Relaxed point defects in SSe8 (C2)

Each is one defect in a periodic cell, named by the atoms that it adds and removes. Nearby atoms may have rearranged, and its site needn't be the most stable one. Unless it was free, the lattice is the bulk crystal's, which may come from another functional.

One interstitial H atom (HS14Se112, charge +1), loosely relaxed in r2SCAN+rVV10:
127
Lattice="3.7419 10.7562 0.003 7.4838 -8.605 0.0061 -3.6579 -2.1512 -29.7707" pbc="T T T"
S -0.644 -4.817 -29.097
S 3.11 -2.726 -29.082
S 3.206 1.956 -29.131
S -0.675 3.853 -29.057
S 3.114 -6.878 -29.028
S -0.602 -0.493 -29.042
S 6.767 -0.348 -29.02
H 3.608 0.859 -28.47
Se 0.039 -3.455 -27.472
Se 3.689 -1.326 -27.455
Se 0.116 0.926 -27.452
Se 0.016 5.321 -27.491
Se 3.799 -9.713 -27.43
Se 3.832 -5.471 -27.423
Se 3.954 3.515 -27.244
Se 4.711 -2.698 -25.759
Se 0.852 3.878 -25.792
Se 0.864 8.146 -25.772
Se 4.675 -6.935 -25.735
Se 0.877 -4.94 -25.745
Se 0.879 -0.546 -25.739
Se 4.636 1.839 -25.732
Se 3 -2.725 -24.092
Se -0.83 -0.5 -24.075
Se 6.64 -0.446 -24.098
Se 2.908 1.735 -24.086
Se -0.836 3.856 -24.095
Se 2.861 5.909 -24.07
Se 2.987 -6.903 -24.04
Se 3.859 -5.449 -22.355
Se 0.061 -3.399 -22.434
Se 3.781 -1.202 -22.432
Se 0.047 0.971 -22.416
Se 7.508 0.999 -22.404
Se 3.781 3.15 -22.372
Se 0.032 5.336 -22.411
Se 0.887 -0.52 -20.752
Se 4.668 -6.97 -20.698
Se 0.905 -4.834 -20.724
Se 4.647 -2.629 -20.724
Se 4.613 1.636 -20.727
Se 0.863 3.836 -20.748
Se 0.876 8.117 -20.744
Se 6.66 -4.77 -19.052
Se 2.931 -2.642 -19.058
Se -0.806 -0.518 -19.067
Se 6.673 -0.48 -19.05
Se 2.902 1.657 -19.06
Se 2.926 5.956 -19.06
Se 2.944 -6.949 -19.05
Se 3.794 -5.477 -17.374
Se 0.051 -3.332 -17.392
Se 7.53 -3.303 -17.376
Se 3.782 -1.167 -17.384
Se 0.036 0.963 -17.393
Se 7.54 0.987 -17.376
Se 3.777 3.12 -17.387
Se 4.641 -6.955 -15.703
Se 4.633 -2.644 -15.711
Se 0.891 -0.505 -15.716
Se 8.386 -0.495 -15.705
Se 4.629 1.648 -15.712
Se 0.888 3.807 -15.721
Se 4.637 5.947 -15.712
Se 6.671 -4.795 -14.038
Se 2.926 -2.649 -14.04
Se -0.813 -0.499 -14.04
Se 6.678 -0.496 -14.037
Se 2.924 1.651 -14.04
Se 6.672 3.802 -14.036
Se 2.931 5.955 -14.041
Se 3.782 -5.477 -12.368
Se 7.527 -3.323 -12.364
Se 3.78 -1.175 -12.366
Se 0.042 0.978 -12.368
Se 7.527 0.977 -12.361
Se 3.782 3.124 -12.367
Se 3.783 7.43 -12.367
Se 4.639 -6.951 -10.698
Se 4.633 -2.652 -10.695
Se 0.893 -0.495 -10.692
Se 8.38 -0.499 -10.689
Se 4.636 1.646 -10.696
Se 0.898 3.806 -10.698
Se 4.641 5.956 -10.696
Se 6.681 -4.799 -9.016
Se 2.927 -2.657 -9.024
Se -0.816 -0.497 -9.023
Se 6.671 -0.51 -9.021
Se 2.939 1.649 -9.016
Se 6.668 3.791 -9.032
Se 2.936 5.949 -9.024
Se 3.765 -5.488 -7.357
Se 0.032 0.986 -7.351
Se 3.777 7.433 -7.351
Se 7.535 -3.322 -7.347
Se 3.77 -1.183 -7.344
Se 7.515 0.972 -7.348
Se 3.796 3.121 -7.342
Se 4.635 -2.654 -5.677
Se 0.875 -0.479 -5.667
Se 8.382 -0.495 -5.672
Se 4.65 1.641 -5.67
Se 0.935 3.813 -5.686
Se 8.373 3.791 -5.692
Se 4.631 5.962 -5.676
Se 6.711 -4.797 -4.013
Se 2.912 -2.659 -4.017
Se 6.687 -0.503 -3.985
Se 2.955 1.654 -3.984
Se 10.387 1.659 -4.001
Se 6.658 3.754 -4.034
Se 2.927 5.956 -4.003
Se 7.499 5.304 -2.414
Se 7.478 -7.605 -2.326
Se 7.542 -3.349 -2.308
Se 3.767 -1.224 -2.311
Se 7.535 0.949 -2.291
Se 3.801 3.104 -2.292
Se 3.754 7.443 -2.326
S 4.499 -2.664 -0.759
S 8.382 4.032 -0.819
S 8.231 -4.767 -0.698
S 8.259 -0.481 -0.725
S 0.648 -0.408 -0.702
S 4.519 1.683 -0.701
S 4.426 6.015 -0.729

One interstitial H atom (HS14Se112, charge -1), loosely relaxed in r2SCAN+rVV10:
127
Lattice="3.7419 10.7562 0.003 7.4838 -8.605 0.0061 -3.6579 -2.1512 -29.7707" pbc="T T T"
S 3.005 1.098 -29.525
S 3.016 -6.822 -29.006
S -0.569 -4.727 -28.999
S 3.145 -2.616 -29.025
S 6.798 -0.51 -29.044
S -0.865 -0.385 -28.976
S -0.556 3.822 -29.045
H 3.174 2.11 -28.519
Se 3.659 -9.816 -27.453
Se 0.078 -3.149 -27.468
Se 0.107 1.017 -27.474
Se 3.855 -5.443 -27.443
Se 3.831 -1.114 -27.444
Se 0.147 5.2 -27.432
Se 3.831 3.457 -27.16
Se 4.625 -6.959 -25.789
Se 1.078 -4.415 -25.763
Se 0.915 -0.439 -25.777
Se 4.513 1.701 -25.771
Se 1.108 3.759 -25.788
Se 0.871 8.133 -25.79
Se 4.641 -2.592 -25.735
Se 2.883 -6.954 -24.152
Se -0.811 -0.466 -24.115
Se 6.667 -0.525 -24.1
Se -0.733 3.755 -24.131
Se 3.078 6.074 -24.142
Se 2.948 -2.516 -24.05
Se 2.903 1.674 -24.022
Se 3.739 -5.475 -22.477
Se 0.102 5.217 -22.467
Se 0.051 -3.222 -22.4
Se 3.865 -1.088 -22.356
Se 0 1.005 -22.416
Se 7.506 0.975 -22.442
Se 3.8 3.173 -22.381
Se 4.6 -6.926 -20.788
Se 0.919 -4.725 -20.752
Se 0.893 8.122 -20.771
Se 4.684 -2.644 -20.744
Se 0.885 -0.451 -20.735
Se 4.671 1.715 -20.718
Se 0.935 3.778 -20.748
Se 2.917 -6.932 -19.085
Se 6.688 -4.827 -19.088
Se 2.979 -2.638 -19.076
Se -0.825 -0.478 -19.07
Se 6.678 -0.51 -19.084
Se 2.958 5.972 -19.084
Se 2.968 1.659 -19.047
Se 3.784 -5.469 -17.402
Se 7.523 -3.35 -17.408
Se 0.044 -3.308 -17.398
Se 3.818 -1.177 -17.382
Se 0.038 0.985 -17.388
Se 7.512 0.971 -17.403
Se 3.796 3.138 -17.369
Se 4.629 -6.948 -15.728
Se 4.652 -2.662 -15.709
Se 0.896 -0.494 -15.721
Se 8.372 -0.5 -15.727
Se 4.652 1.658 -15.704
Se 0.9 3.8 -15.727
Se 4.641 5.974 -15.722
Se 2.933 5.95 -14.051
Se 6.68 -4.821 -14.044
Se 2.942 -2.659 -14.041
Se -0.808 -0.508 -14.047
Se 6.679 -0.514 -14.042
Se 2.944 1.645 -14.037
Se 6.673 3.803 -14.043
Se 3.787 -5.488 -12.364
Se 7.527 -3.349 -12.364
Se 3.792 -1.191 -12.359
Se 0.044 0.957 -12.363
Se 7.528 0.959 -12.361
Se 3.79 3.116 -12.358
Se 3.775 7.415 -12.361
Se 4.638 -6.967 -10.693
Se 4.635 -2.671 -10.686
Se 0.892 -0.524 -10.692
Se 8.371 -0.512 -10.679
Se 4.639 1.638 -10.688
Se 0.903 3.785 -10.694
Se 4.627 5.939 -10.688
Se 6.69 -4.823 -9.007
Se 2.928 -2.676 -9.017
Se -0.798 -0.517 -9.004
Se 6.669 -0.516 -9.001
Se 2.931 1.625 -9.019
Se 6.68 3.784 -9.015
Se 2.923 5.929 -9.012
Se 3.804 -5.501 -7.351
Se 7.534 -3.344 -7.33
Se 3.784 -1.211 -7.335
Se 0.074 0.94 -7.324
Se 7.532 0.943 -7.315
Se 3.785 3.095 -7.338
Se 3.781 7.378 -7.318
Se 4.645 -2.694 -5.676
Se 0.904 -0.557 -5.654
Se 4.612 1.622 -5.655
Se 0.905 3.792 -5.657
Se 8.403 3.778 -5.682
Se 4.638 5.885 -5.659
Se 8.364 -0.528 -5.629
Se 6.673 -4.827 -3.986
Se 2.915 -2.74 -4.031
Se 6.642 -0.51 -3.969
Se 2.875 1.634 -4.007
Se 6.716 3.806 -4.002
Se 10.443 1.639 -3.949
Se 2.97 5.907 -3.948
Se 3.669 -1.222 -2.358
Se 7.496 -3.341 -2.305
Se 0.112 0.921 -2.273
Se 7.496 0.943 -2.29
Se 3.771 2.975 -2.251
Se 7.572 5.268 -2.32
Se 3.863 7.362 -2.28
S 8.311 3.836 -0.793
S 8.135 -4.746 -0.68
S 4.477 -2.549 -0.718
S 0.747 -0.511 -0.666
S 8.227 -0.482 -0.7
S 4.148 1.417 -0.667
S 4.58 5.944 -0.697

One interstitial H atom (HS14Se112, atomic moments summing to 0.6 μB), loosely relaxed in r2SCAN+rVV10:
127
Lattice="3.7419 10.7562 0.003 7.4838 -8.605 0.0061 -3.6579 -2.1512 -29.7707" pbc="T T T"
H 5.331 0.46 -29.614
S 3.026 -6.9 -29.055
S -0.628 -4.682 -29.058
S 3.11 -2.548 -29.063
S -0.636 -0.424 -29.063
S -0.582 3.838 -29.07
S 7.123 -0.703 -29.007
S 3.081 1.667 -28.953
Se 3.878 -9.901 -27.451
Se 3.778 -5.489 -27.479
Se 0.043 0.988 -27.452
Se 0.089 -3.279 -27.449
Se 3.831 -1.154 -27.446
Se 3.799 3.08 -27.391
Se 0.162 5.163 -27.417
Se 4.609 -6.966 -25.802
Se 0.928 -4.77 -25.784
Se 4.694 -2.648 -25.794
Se 0.912 -0.468 -25.771
Se 4.658 1.619 -25.718
Se 0.94 3.687 -25.716
Se 1.005 8.064 -25.734
Se 2.922 -6.961 -24.107
Se 2.992 -2.644 -24.119
Se -0.795 -0.482 -24.1
Se 6.742 -0.549 -24.089
Se -0.816 3.761 -24.092
Se 2.977 5.948 -24.098
Se 2.958 1.604 -24.047
Se 3.783 -5.483 -22.437
Se 0.077 -3.319 -22.433
Se 3.839 -1.192 -22.423
Se 7.554 0.94 -22.417
Se 0.051 0.99 -22.416
Se 3.8 3.101 -22.392
Se 0.062 5.228 -22.428
Se 4.628 -6.954 -20.755
Se 0.917 -4.797 -20.752
Se 0.912 -0.492 -20.751
Se 4.671 -2.68 -20.746
Se 4.66 1.633 -20.722
Se 0.899 3.772 -20.73
Se 0.928 8.08 -20.744
Se 2.929 -6.951 -19.077
Se 6.67 -4.817 -19.059
Se 2.958 -2.649 -19.08
Se -0.792 -0.496 -19.081
Se 6.699 -0.523 -19.073
Se 2.952 1.643 -19.054
Se 2.955 5.952 -19.076
Se 3.774 -5.473 -17.399
Se 0.052 -3.322 -17.405
Se 7.529 -3.336 -17.392
Se 3.802 -1.177 -17.401
Se 0.046 0.98 -17.402
Se 7.534 0.963 -17.401
Se 3.795 3.125 -17.385
Se 4.623 -6.949 -15.725
Se 4.64 -2.655 -15.719
Se 0.9 -0.493 -15.726
Se 8.386 -0.503 -15.719
Se 4.647 1.65 -15.711
Se 0.889 3.801 -15.715
Se 4.632 5.966 -15.714
Se -0.807 -0.484 -14.058
Se 6.674 -0.505 -14.052
Se 6.658 3.812 -14.053
Se 6.662 -4.796 -14.044
Se 2.935 -2.628 -14.049
Se 2.937 1.663 -14.045
Se 2.923 5.969 -14.046
Se 3.76 -5.463 -12.386
Se 7.508 -3.319 -12.368
Se 3.787 -1.145 -12.383
Se 0.031 0.999 -12.386
Se 7.513 0.979 -12.378
Se 3.779 3.142 -12.371
Se 3.766 7.451 -12.373
Se 4.61 -6.942 -10.717
Se 4.62 -2.62 -10.697
Se 0.895 -0.469 -10.71
Se 8.359 -0.486 -10.692
Se 4.63 1.674 -10.69
Se 0.874 3.816 -10.696
Se 4.603 5.98 -10.687
Se 6.634 -4.8 -9.034
Se 2.903 -2.591 -9.039
Se -0.81 -0.468 -9.038
Se 6.657 -0.468 -9.015
Se 2.92 1.694 -9.017
Se 6.659 3.839 -9.034
Se 2.903 5.991 -9.012
Se 3.766 -5.412 -7.395
Se 3.739 -1.09 -7.38
Se 0.027 1.013 -7.364
Se 3.759 7.479 -7.351
Se 7.466 -3.336 -7.336
Se 7.513 1.005 -7.344
Se 3.772 3.155 -7.33
Se 4.582 -2.548 -5.681
Se 8.367 -0.48 -5.682
Se 0.868 -0.449 -5.663
Se 0.816 3.81 -5.657
Se 8.417 3.907 -5.726
Se 4.62 6.016 -5.669
Se 4.624 1.693 -5.644
Se 6.533 -4.758 -3.998
Se 2.873 -2.422 -4.011
Se 6.659 -0.471 -4.015
Se 2.904 1.72 -3.984
Se 10.371 1.652 -3.987
Se 6.741 4.04 -4.007
Se 2.915 5.99 -3.994
Se 7.432 5.711 -2.601
Se 7.428 -7.662 -2.271
Se 7.439 -3.314 -2.321
Se 3.808 -1.013 -2.327
Se 7.472 1.032 -2.347
Se 3.793 3.166 -2.314
Se 3.779 7.437 -2.31
S 0.886 -0.461 -0.773
S 8.127 -4.741 -0.738
S 4.468 -2.492 -0.744
S 8.201 -0.374 -0.748
S 4.498 1.752 -0.718
S 4.544 6.023 -0.743
S 8.302 3.59 -0.494
